Relaxed surfaces of In4P3Sb (P-43m)

Miller indices refer to the conventional cell with roughly a = 6.0 Å. A slab's termination, or an adsorbate's site, needn't be the most stable one. Unless it was free, the lattice is the bulk crystal's, which may come from another functional.

A (110) slab (12 In, 9 P and 3 Sb atoms), relaxed in r2SCAN+rVV10 with the first 8 atoms held:
24
Lattice="6.045 0 0 0 8.5489 0 0 0 25.1269" pbc="T T F"
In 1.583 4.274 11.444
P 3.022 2.137 11.545
P 3.022 6.412 11.545
In 1.583 0 11.646
P 0 0 13.682
In 4.462 2.036 13.682
Sb 0 4.274 13.682
In 4.462 6.512 13.682
P 3.224 2.242 7.115
P 3.224 6.306 7.115
In 2.167 0 7.622
In 1.839 4.274 7.72
Sb 0.005 0 9.346
In 4.441 2.251 9.378
P 6.014 4.274 9.427
In 4.441 6.298 9.378
P 2.977 2.098 15.781
P 2.977 6.451 15.781
In 1.454 0 15.871
In 1.594 4.274 15.977
In 4.899 2.195 17.424
In 4.899 6.354 17.424
P 0.107 4.274 18.073
Sb 0.216 0 18.436

A (100) slab (24 In, 18 P and 6 Sb atoms), relaxed in r2SCAN+rVV10:
48
Lattice="6.045 0 0 0 12.0899 0 0 0 32.4749" pbc="T T F"
Sb 5.259 11.449 6.945
P 3.445 9.645 7.293
In 1.449 10.678 8.66
In 2.319 3.662 8.806
In 4.602 1.253 8.927
In 4.283 8.053 9.033
P 3.011 6.059 9.999
P 0.009 3.054 10.065
P 2.856 0.027 10.324
P 0.149 9.108 10.284
In 4.482 4.523 11.524
In 1.678 7.577 11.642
In 4.427 10.518 11.637
In 1.518 1.707 11.711
Sb 5.996 0.04 13.223
P 3.039 3.13 13.206
Sb 0.016 6.038 13.186
P 3.049 9.06 13.245
In 4.422 1.64 14.793
In 1.59 4.504 14.829
In 4.509 7.636 14.8
In 1.576 10.534 14.768
P 2.994 0.04 16.223
P 6.029 3.051 16.239
P 0.016 9.096 16.236
P 3.051 6.085 16.252
In 4.455 10.549 17.646
In 1.536 1.591 17.675
In 4.469 4.489 17.707
In 1.622 7.685 17.682
P 2.996 3.015 19.23
Sb 0.049 6.085 19.252
P 3.006 9.174 19.269
Sb 6.029 12.083 19.289
In 4.367 1.532 20.833
In 1.618 4.474 20.838
In 4.527 7.752 20.764
In 1.563 10.568 20.951
P 5.896 3.064 22.191
P 3.189 6.072 22.151
P 6.036 9.099 22.41
P 3.034 0.014 22.476
In 1.762 2.008 23.442
In 1.443 7.298 23.548
In 3.726 9.707 23.669
In 4.596 4.633 23.815
P 2.6 3.6 25.182
Sb 0.786 5.404 25.53

A (211) slab (20 In, 15 P and 5 Sb atoms), relaxed in r2SCAN+rVV10 with the first 16 atoms held:
40
Lattice="8.5489 0 0 0 10.4702 0 0 0 25.4453" pbc="T T F"
In 2.238 6.066 10.814
In 6.311 6.066 10.814
P 2.137 3.49 10.872
P 6.412 3.49 10.872
Sb 0 6.98 12.106
P 4.274 6.98 12.106
In 0 9.721 12.106
In 4.274 9.556 12.222
P 2.137 0 13.34
P 6.412 0 13.34
In 2.036 2.576 13.281
In 6.512 2.576 13.281
P 0 3.49 14.574
Sb 4.274 3.49 14.574
In 4.274 6.231 14.574
In 0 6.066 14.69
Sb 1.048 3.249 6.941
P 3.602 3.467 7.212
In 6.796 9.619 7.479
In 8.544 5.674 7.788
In 4.153 5.81 7.784
P 6.377 6.9 8.362
P 2.048 7.116 8.44
In 2.044 9.624 9.063
Sb 4.621 10.374 9.493
In 0.05 2.638 9.639
In 4.229 2.679 9.646
P 8.363 0.055 9.672
P 2.14 7.156 15.73
P 6.409 7.155 15.731
In 2.187 9.905 15.884
In 6.376 9.908 15.877
In 8.547 2.564 17.046
In 4.284 2.355 17.223
P 4.283 10.298 17.231
In 2.286 5.363 17.361
In 6.266 5.358 17.358
Sb 0.005 10.29 17.569
P 2.13 3.285 18.476
P 6.427 3.288 18.489

A (331) slab (32 In, 24 P and 8 Sb atoms), relaxed in r2SCAN+rVV10 with the first 27 atoms held:
64
Lattice="8.5489 0 0 4.2744 18.6318 0 0 0 24.4762" pbc="T T F"
In 2.238 2.382 10.009
In 6.311 2.382 10.009
In 4.274 11.814 10.14
P 4.274 3.922 10.372
Sb 8.549 3.922 10.372
P 6.412 13.238 10.372
P 10.686 13.238 10.372
In 8.549 17.744 11.33
In 2.238 8.266 11.396
In 6.311 8.266 11.396
In 4.274 17.697 11.527
P 2.137 0.49 11.759
P 6.412 0.49 11.759
P 4.274 9.806 11.759
Sb 8.549 9.806 11.759
In 4.274 4.996 12.717
In 6.311 14.15 12.783
In 10.787 14.15 12.783
In 8.549 4.949 12.914
P 2.137 6.374 13.146
P 6.412 6.374 13.146
P 4.274 15.69 13.146
Sb 8.549 15.69 13.146
In 4.274 10.879 14.104
In 2.036 1.402 14.169
In 6.512 1.402 14.169
In 8.549 10.833 14.3
Sb 4.274 11.345 7.249
P 8.549 11.05 7.411
P 2.251 1.879 7.451
P 6.297 1.879 7.451
In 8.549 0.8 7.627
In 4.274 0.397 7.66
In 6.448 9.752 7.761
In 10.649 9.752 7.761
Sb 4.274 16.84 8.647
P 2.21 7.446 8.837
P 6.339 7.446 8.837
P 8.549 16.756 8.82
In 4.274 5.953 8.927
In 8.549 6.27 9.019
In 6.497 15.345 9.115
In 10.601 15.345 9.115
In 8.549 11.849 9.878
P 8.549 2.93 14.438
P 6.405 12.256 14.407
P 10.692 12.256 14.407
Sb 4.274 2.956 14.547
In 2.061 7.581 15.582
In 6.488 7.581 15.582
In 4.274 16.872 15.628
In 8.549 17.032 15.748
P 8.549 8.993 15.999
P 6.346 18.305 15.979
P 10.751 18.305 15.979
Sb 4.274 9.147 16.269
In 6.464 13.839 16.427
In 10.634 13.839 16.427
In 8.549 4.503 16.479
In 4.274 4.823 16.645
P 8.549 14.906 17.253
P 2.037 5.676 17.353
P 6.512 5.676 17.353
Sb 4.274 14.877 17.717

A (331) slab (32 In, 24 P and 8 Sb atoms), relaxed in r2SCAN+rVV10 with the first 27 atoms held:
64
Lattice="8.5489 0 0 4.2744 18.6318 0 0 0 24.4762" pbc="T T F"
In 2.238 2.382 10.009
In 6.311 2.382 10.009
In 4.274 11.814 10.14
P 4.274 3.922 10.372
Sb 8.549 3.922 10.372
P 6.412 13.238 10.372
P 10.686 13.238 10.372
In 8.549 17.744 11.33
In 2.238 8.266 11.396
In 6.311 8.266 11.396
In 4.274 17.697 11.527
P 2.137 0.49 11.759
P 6.412 0.49 11.759
P 4.274 9.806 11.759
Sb 8.549 9.806 11.759
In 4.274 4.996 12.717
In 6.311 14.15 12.783
In 10.787 14.15 12.783
In 8.549 4.949 12.914
P 2.137 6.374 13.146
P 6.412 6.374 13.146
P 4.274 15.69 13.146
Sb 8.549 15.69 13.146
In 4.274 10.879 14.104
In 2.036 1.402 14.169
In 6.512 1.402 14.169
In 8.549 10.833 14.3
Sb 4.274 11.328 7.256
P 2.252 1.88 7.45
P 6.297 1.88 7.45
P 8.549 11.052 7.411
In 8.549 0.804 7.628
In 4.274 0.399 7.66
In 6.456 9.74 7.771
In 10.642 9.74 7.771
Sb 4.274 16.842 8.649
In 4.274 5.901 8.834
P 2.217 7.438 8.848
P 6.332 7.438 8.848
P 8.549 16.757 8.819
In 8.549 6.286 9.036
In 6.496 15.347 9.119
In 10.602 15.347 9.119
In 8.549 11.85 9.873
P 8.549 2.931 14.441
P 6.405 12.257 14.41
P 10.693 12.257 14.41
Sb 4.274 2.957 14.548
In 2.058 7.565 15.578
In 6.491 7.565 15.578
In 4.274 16.875 15.625
In 8.549 17.03 15.747
P 8.549 8.997 16.006
P 6.347 18.307 15.981
P 10.751 18.307 15.981
Sb 4.274 9.146 16.273
In 6.467 13.844 16.427
In 10.631 13.844 16.427
In 8.549 4.5 16.48
In 4.274 4.816 16.653
P 8.549 14.91 17.262
P 2.036 5.674 17.36
P 6.513 5.674 17.36
Sb 4.274 14.883 17.714
